Relaxed structures from a DFT study of CoO(iPr-amd) adsorbed on Co(0001)

They can include metastable forms and reference structures, such as a clean host or a free molecule. Learned potentials proposed many of the starting structures, and made any amorphous part.

A slab (C8Co101H17N2O, net moment 166.3 μB), relaxed in rev-vdW-DF2 with the first 50 atoms held:
129
Lattice="12.3913 0 0 -6.1956 10.7311 0 0 0 25" pbc="T T F"
Co 0 1.431 6
Co 2.478 1.431 6
Co 4.956 1.431 6
Co 7.435 1.431 6
Co 9.913 1.431 6
Co -1.239 3.577 6
Co 1.239 3.577 6
Co 3.717 3.577 6
Co 6.196 3.577 6
Co 8.674 3.577 6
Co -2.478 5.723 6
Co 0 5.723 6
Co 2.478 5.723 6
Co 4.957 5.723 6
Co 7.435 5.723 6
Co -3.717 7.87 6
Co -1.239 7.87 6
Co 1.239 7.87 6
Co 3.717 7.87 6
Co 6.196 7.87 6
Co -4.957 10.016 6
Co -2.478 10.016 6
Co 0 10.016 6
Co 2.478 10.016 6
Co 4.957 10.016 6
Co 1.239 0.715 8.001
Co 3.717 0.715 8.001
Co 6.196 0.715 8.001
Co 8.674 0.715 8.001
Co 11.152 0.715 8.001
Co 0 2.862 8.001
Co 2.478 2.862 8.001
Co 4.957 2.862 8.001
Co 7.435 2.862 8.001
Co 9.913 2.862 8.001
Co -1.239 5.008 8.001
Co 1.239 5.008 8.001
Co 3.717 5.008 8.001
Co 6.196 5.008 8.001
Co 8.674 5.008 8.001
Co -2.478 7.154 8.001
Co 0 7.154 8.001
Co 2.478 7.154 8.001
Co 4.957 7.154 8.001
Co 7.435 7.154 8.001
Co -3.717 9.3 8.001
Co -1.239 9.3 8.001
Co 1.239 9.3 8.001
Co 3.717 9.3 8.001
Co 6.196 9.3 8.001
Co 2.471 1.439 10.03
Co 4.958 1.435 10.01
Co 9.905 1.417 10.048
Co -1.208 3.582 10.011
Co 3.714 3.581 10.04
Co 8.642 3.574 10.033
Co -2.483 5.723 10.025
Co 0.011 5.733 10.031
Co 2.476 5.72 10.04
Co 4.958 5.71 10.04
Co 7.426 5.731 10.033
Co -3.72 7.872 10.038
Co -1.24 7.866 10.034
Co 1.238 7.883 10.042
Co 3.719 7.856 10.028
Co 6.19 7.872 10.035
Co -4.961 10.017 10.029
Co -2.482 10.02 10.028
Co 2.467 9.995 10.046
Co 4.952 10.028 10.038
Co -0.012 1.44 10.085
Co 7.449 1.438 10.102
Co 1.232 3.573 10.062
Co 6.217 3.557 10.069
Co 0.012 10.024 10.055
Co 3.705 0.721 11.949
Co 9.904 3 11.902
Co 1.266 0.697 11.969
Co 6.136 0.733 12.009
Co 2.469 2.863 11.983
Co 4.935 2.868 11.963
Co 1.235 5.018 11.982
Co 3.713 5.005 11.987
Co 6.201 4.992 11.978
Co 8.658 5.038 11.959
Co -1.229 5.074 11.955
Co 2.471 7.149 11.963
Co 4.972 7.131 11.969
Co -2.488 7.158 11.98
Co 0.001 7.173 11.974
Co 7.429 7.167 11.974
Co 3.766 9.248 11.951
Co -3.721 9.298 11.976
Co -1.268 9.29 11.958
Co 6.207 9.307 11.966
Co 8.651 0.569 12.068
Co 11.159 0.713 12.078
Co 0.011 2.882 12.112
Co 1.193 9.302 12.101
Co 7.431 2.813 12.251
O 11.062 2.163 13.361
N 1.54 10.419 13.689
Co 9.25 2.022 13.783
C 6.738 0.721 13.929
H 3.887 8.898 14.078
N 7.366 2.018 14.166
H 6.72 4.772 14.238
H -1.063 10.114 14.448
H 1.681 7.703 14.587
H 4.746 1.08 14.748
C 5.552 0.335 14.803
H 4.162 10.538 14.755
C 3.606 9.6 14.899
C 2.102 9.805 14.948
H 8.304 4.475 14.998
C 7.217 4.333 15.121
H 5.759 2.783 15.319
C 6.859 2.863 15.294
C 1.408 8.488 15.313
H 0.315 8.576 15.311
H 1.9 10.54 15.747
H 3.956 9.124 15.829
H 5.831 0.204 15.865
H 6.891 4.903 16.004
H 1.733 8.161 16.313
C 7.441 2.374 16.63
H 8.539 2.481 16.622
H 7.201 1.327 16.847
H 7.046 2.986 17.454

A slab (C8Co101H17N2O, net moment 167.2 μB), relaxed in rev-vdW-DF2 with the first 50 atoms held:
129
Lattice="12.3913 0 0 -6.1956 10.7311 0 0 0 25" pbc="T T F"
Co 0 1.431 6
Co 2.478 1.431 6
Co 4.956 1.431 6
Co 7.435 1.431 6
Co 9.913 1.431 6
Co -1.239 3.577 6
Co 1.239 3.577 6
Co 3.717 3.577 6
Co 6.196 3.577 6
Co 8.674 3.577 6
Co -2.478 5.723 6
Co 0 5.723 6
Co 2.478 5.723 6
Co 4.957 5.723 6
Co 7.435 5.723 6
Co -3.717 7.87 6
Co -1.239 7.87 6
Co 1.239 7.87 6
Co 3.717 7.87 6
Co 6.196 7.87 6
Co -4.957 10.016 6
Co -2.478 10.016 6
Co 0 10.016 6
Co 2.478 10.016 6
Co 4.957 10.016 6
Co 1.239 0.715 8.001
Co 3.717 0.715 8.001
Co 6.196 0.715 8.001
Co 8.674 0.715 8.001
Co 11.152 0.715 8.001
Co 0 2.862 8.001
Co 2.478 2.862 8.001
Co 4.957 2.862 8.001
Co 7.435 2.862 8.001
Co 9.913 2.862 8.001
Co -1.239 5.008 8.001
Co 1.239 5.008 8.001
Co 3.717 5.008 8.001
Co 6.196 5.008 8.001
Co 8.674 5.008 8.001
Co -2.478 7.154 8.001
Co 0 7.154 8.001
Co 2.478 7.154 8.001
Co 4.957 7.154 8.001
Co 7.435 7.154 8.001
Co -3.717 9.3 8.001
Co -1.239 9.3 8.001
Co 1.239 9.3 8.001
Co 3.717 9.3 8.001
Co 6.196 9.3 8.001
Co 4.959 1.435 10.026
Co 7.435 1.433 10.037
Co 9.913 1.444 10.045
Co 1.254 3.588 10.007
Co 3.73 3.58 10.03
Co 6.209 3.582 10.041
Co 2.485 5.726 10.035
Co 4.964 5.721 10.039
Co 7.444 5.726 10.041
Co -1.242 7.866 10.042
Co 1.234 7.863 10.039
Co 3.717 7.863 10.037
Co 6.202 7.865 10.034
Co -0.008 10.016 10.035
Co 2.47 10.014 10.03
Co 4.953 10.005 9.993
Co 0.01 1.43 10.056
Co 2.455 1.429 10.055
Co -1.246 3.58 10.056
Co 8.686 3.577 10.062
Co -2.471 5.72 10.067
Co -0.014 5.713 10.065
Co -3.719 7.892 10.063
Co -4.955 10.035 10.102
Co -2.503 10.005 10.062
Co 11.105 0.618 11.943
Co 3.754 0.749 11.933
Co 6.207 0.715 11.972
Co 8.649 0.702 11.971
Co 0.101 2.912 11.972
Co 2.51 2.897 11.95
Co 4.977 2.88 11.975
Co 7.44 2.857 11.984
Co 1.282 5.045 11.965
Co 3.732 5.014 11.982
Co 6.2 5.009 11.988
Co 8.646 5.027 11.985
Co 4.95 7.14 11.976
Co -2.488 7.169 11.986
Co -0.009 7.152 11.985
Co 2.472 7.158 11.984
Co 7.431 7.155 11.986
Co -1.244 9.29 11.968
Co 1.22 9.294 11.977
Co 3.677 9.277 11.959
Co 6.141 9.257 11.954
Co 9.882 2.815 12.089
Co -1.238 5.02 12.099
Co -3.771 9.336 12.149
Co 1.247 0.756 12.175
O -1.162 3.38 13.339
H 3.727 0.809 13.834
Co -0.608 1.637 13.817
N -4.287 10.466 13.789
H 3.335 9.912 14.453
C 3.055 0.313 14.588
H -2.006 9.182 14.64
C -5.319 10.018 14.643
N 12.195 0.035 14.791
H 4.379 8.517 14.809
H 2.021 2.191 14.972
H -4.261 8.192 15.022
C 3.929 9.421 15.245
C -2.251 10.027 15.303
H 6.396 8.102 15.388
C 7.282 8.75 15.433
C 2.611 1.438 15.519
H 9.951 1.443 15.496
H -1.307 10.521 15.583
C 4.972 10.389 15.801
H 3.499 1.936 15.939
H 3.237 9.112 16.043
H -2.711 9.639 16.223
C 10.504 0.938 16.31
H 2.006 1.059 16.358
H -4.912 8.97 16.497
H 5.49 9.91 16.649
H 11.24 1.639 16.728
H 9.772 0.696 17.095

A slab (C8Co101H17N2O, net moment 165.3 μB), relaxed in rev-vdW-DF2 with the first 50 atoms held:
129
Lattice="12.3913 0 0 -6.1956 10.7311 0 0 0 25" pbc="T T F"
Co 0 1.431 6
Co 2.478 1.431 6
Co 4.956 1.431 6
Co 7.435 1.431 6
Co 9.913 1.431 6
Co -1.239 3.577 6
Co 1.239 3.577 6
Co 3.717 3.577 6
Co 6.196 3.577 6
Co 8.674 3.577 6
Co -2.478 5.723 6
Co 0 5.723 6
Co 2.478 5.723 6
Co 4.957 5.723 6
Co 7.435 5.723 6
Co -3.717 7.87 6
Co -1.239 7.87 6
Co 1.239 7.87 6
Co 3.717 7.87 6
Co 6.196 7.87 6
Co -4.957 10.016 6
Co -2.478 10.016 6
Co 0 10.016 6
Co 2.478 10.016 6
Co 4.957 10.016 6
Co 1.239 0.715 8.001
Co 3.717 0.715 8.001
Co 6.196 0.715 8.001
Co 8.674 0.715 8.001
Co 11.152 0.715 8.001
Co 0 2.862 8.001
Co 2.478 2.862 8.001
Co 4.957 2.862 8.001
Co 7.435 2.862 8.001
Co 9.913 2.862 8.001
Co -1.239 5.008 8.001
Co 1.239 5.008 8.001
Co 3.717 5.008 8.001
Co 6.196 5.008 8.001
Co 8.674 5.008 8.001
Co -2.478 7.154 8.001
Co 0 7.154 8.001
Co 2.478 7.154 8.001
Co 4.957 7.154 8.001
Co 7.435 7.154 8.001
Co -3.717 9.3 8.001
Co -1.239 9.3 8.001
Co 1.239 9.3 8.001
Co 3.717 9.3 8.001
Co 6.196 9.3 8.001
Co 0.002 1.424 10.028
Co 2.478 1.433 10.037
Co 4.959 1.433 10.04
Co 7.44 1.431 10.038
Co 9.913 1.42 10.023
Co -1.235 3.58 10.028
Co 3.719 3.578 10.039
Co 6.198 3.576 10.034
Co 8.672 3.584 10.036
Co 4.956 5.724 10.032
Co -3.747 7.875 10.011
Co -1.215 7.869 10.024
Co 3.72 7.864 10.036
Co -4.963 10.018 10.032
Co -2.474 10.018 10.026
Co 0.004 10.021 10.035
Co 2.48 10.009 10.034
Co 4.959 10.005 10.037
Co 1.235 3.6 10.054
Co -2.464 5.698 10.053
Co -0.012 5.731 10.138
Co 2.459 5.717 10.05
Co 7.444 5.73 10.081
Co 1.224 7.856 10.053
Co 6.203 7.858 10.062
Co 9.881 2.823 11.935
Co -2.481 7.245 11.886
Co 1.249 0.708 11.971
Co 3.721 0.729 11.983
Co 6.197 0.728 11.981
Co 8.668 0.715 11.975
Co 11.149 0.695 11.961
Co 0.023 2.804 11.95
Co 2.484 2.867 11.975
Co 4.955 2.86 11.982
Co 7.431 2.867 11.976
Co 3.713 5.009 11.97
Co 6.166 4.988 11.974
Co 4.968 7.145 11.982
Co 2.5 7.158 11.957
Co -3.714 9.348 11.955
Co -1.239 9.339 11.97
Co 1.246 9.325 11.965
Co 3.727 9.296 11.97
Co 6.204 9.295 11.982
Co -1.193 4.838 12.124
Co 1.253 5.023 12.135
Co 8.656 4.997 12.078
Co 7.439 7.158 12.114
Co 0.027 7.227 12.189
O -3.506 6.446 13.343
Co -1.667 6.455 13.858
N -0.76 4.777 14.042
C 0.582 5.39 14.035
N 0.182 6.805 14.088
H 11.166 1.938 14.319
H 1.918 9.105 14.342
H 9.213 3.519 14.487
H -0.572 9.396 14.615
H 0.409 2.411 14.838
H 1.887 3.854 14.822
H 2.73 7.593 14.811
H 2.554 5.482 14.893
C 1.631 4.902 15.015
C -0.656 2.481 15.095
C 1.946 8.306 15.107
C -1.161 3.921 15.197
C 0.572 7.657 15.248
C 9.717 3.931 15.38
H 9.323 4.945 15.547
C -0.497 8.72 15.484
H -1.492 8.273 15.658
H -0.815 1.963 16.053
H -0.705 4.387 16.091
H 1.303 4.991 16.069
H 0.591 6.987 16.127
H 2.241 8.768 16.062
H 9.446 3.303 16.242
H -0.238 9.326 16.366

A slab (C8Co101H17N2O, net moment 167.1 μB), relaxed in rev-vdW-DF2 with the first 50 atoms held:
129
Lattice="12.3913 0 0 -6.1956 10.7311 0 0 0 25" pbc="T T F"
Co 0 1.431 6
Co 2.478 1.431 6
Co 4.956 1.431 6
Co 7.435 1.431 6
Co 9.913 1.431 6
Co -1.239 3.577 6
Co 1.239 3.577 6
Co 3.717 3.577 6
Co 6.196 3.577 6
Co 8.674 3.577 6
Co -2.478 5.723 6
Co 0 5.723 6
Co 2.478 5.723 6
Co 4.957 5.723 6
Co 7.435 5.723 6
Co -3.717 7.87 6
Co -1.239 7.87 6
Co 1.239 7.87 6
Co 3.717 7.87 6
Co 6.196 7.87 6
Co -4.957 10.016 6
Co -2.478 10.016 6
Co 0 10.016 6
Co 2.478 10.016 6
Co 4.957 10.016 6
Co 1.239 0.715 8.001
Co 3.717 0.715 8.001
Co 6.196 0.715 8.001
Co 8.674 0.715 8.001
Co 11.152 0.715 8.001
Co 0 2.862 8.001
Co 2.478 2.862 8.001
Co 4.957 2.862 8.001
Co 7.435 2.862 8.001
Co 9.913 2.862 8.001
Co -1.239 5.008 8.001
Co 1.239 5.008 8.001
Co 3.717 5.008 8.001
Co 6.196 5.008 8.001
Co 8.674 5.008 8.001
Co -2.478 7.154 8.001
Co 0 7.154 8.001
Co 2.478 7.154 8.001
Co 4.957 7.154 8.001
Co 7.435 7.154 8.001
Co -3.717 9.3 8.001
Co -1.239 9.3 8.001
Co 1.239 9.3 8.001
Co 3.717 9.3 8.001
Co 6.196 9.3 8.001
Co -0.007 1.426 10.036
Co 2.476 1.424 10.038
Co 4.959 1.425 10.041
Co 7.434 1.427 10.041
Co 1.24 3.567 9.993
Co 3.723 3.575 10.028
Co 6.201 3.577 10.035
Co 2.475 5.737 10.043
Co 4.954 5.726 10.037
Co 7.43 5.727 10.027
Co -3.732 7.873 10.03
Co -1.257 7.881 10.007
Co 6.181 7.875 10.041
Co -4.966 10.015 10.04
Co -2.488 10.021 10.036
Co 4.944 10.018 10.04
Co 9.912 1.453 10.059
Co -1.243 3.595 10.098
Co 8.696 3.567 10.06
Co -2.459 5.721 10.055
Co -0.013 5.723 10.057
Co 1.242 7.872 10.057
Co 3.702 7.87 10.062
Co 0.011 10.005 10.064
Co 2.467 10.013 10.067
Co 1.283 4.912 11.944
Co 8.635 5.039 11.935
Co 1.244 0.706 11.981
Co 3.718 0.723 11.99
Co 6.202 0.713 11.985
Co 8.68 0.731 11.985
Co 11.151 0.715 11.981
Co 0.055 2.822 11.954
Co 2.513 2.839 11.957
Co 4.968 2.855 11.979
Co 7.436 2.852 11.969
Co 3.737 4.994 11.966
Co 6.182 5.008 11.972
Co -2.515 7.188 11.952
Co -0.107 7.206 11.978
Co 4.945 7.151 11.983
Co 7.409 7.172 11.974
Co -3.737 9.307 11.981
Co -1.287 9.338 11.964
Co 3.74 9.32 11.985
Co 6.188 9.303 11.987
Co 9.962 2.896 12.143
Co 2.503 7.111 12.084
Co 1.235 9.313 12.1
Co -1.247 5.047 12.175
O 1.156 7.666 13.345
N -1.888 4.014 13.777
Co 0.598 5.928 13.823
H 8.65 5.021 13.851
H 2.978 4.063 14.48
C -0.841 3.544 14.604
C 9.367 4.584 14.598
H 8.279 2.7 14.732
N 0.217 4.308 14.788
H 10.485 1.709 14.919
H -2.042 6.505 14.894
H -0.148 1.552 15.054
C -1.003 2.206 15.286
C 8.551 3.552 15.374
C 2.614 4.449 15.446
H 2.607 5.553 15.393
C -2.592 5.751 15.48
H 7.619 4.027 15.719
H 1.305 2.793 15.796
C 1.237 3.893 15.79
H -3.485 6.233 15.907
H 3.335 4.158 16.225
H 9.084 3.179 16.261
H -1.954 5.419 16.313
H -1.058 2.303 16.383
C 0.796 4.387 17.174
H 0.75 5.487 17.183
H -0.192 4 17.459
H 1.523 4.067 17.935
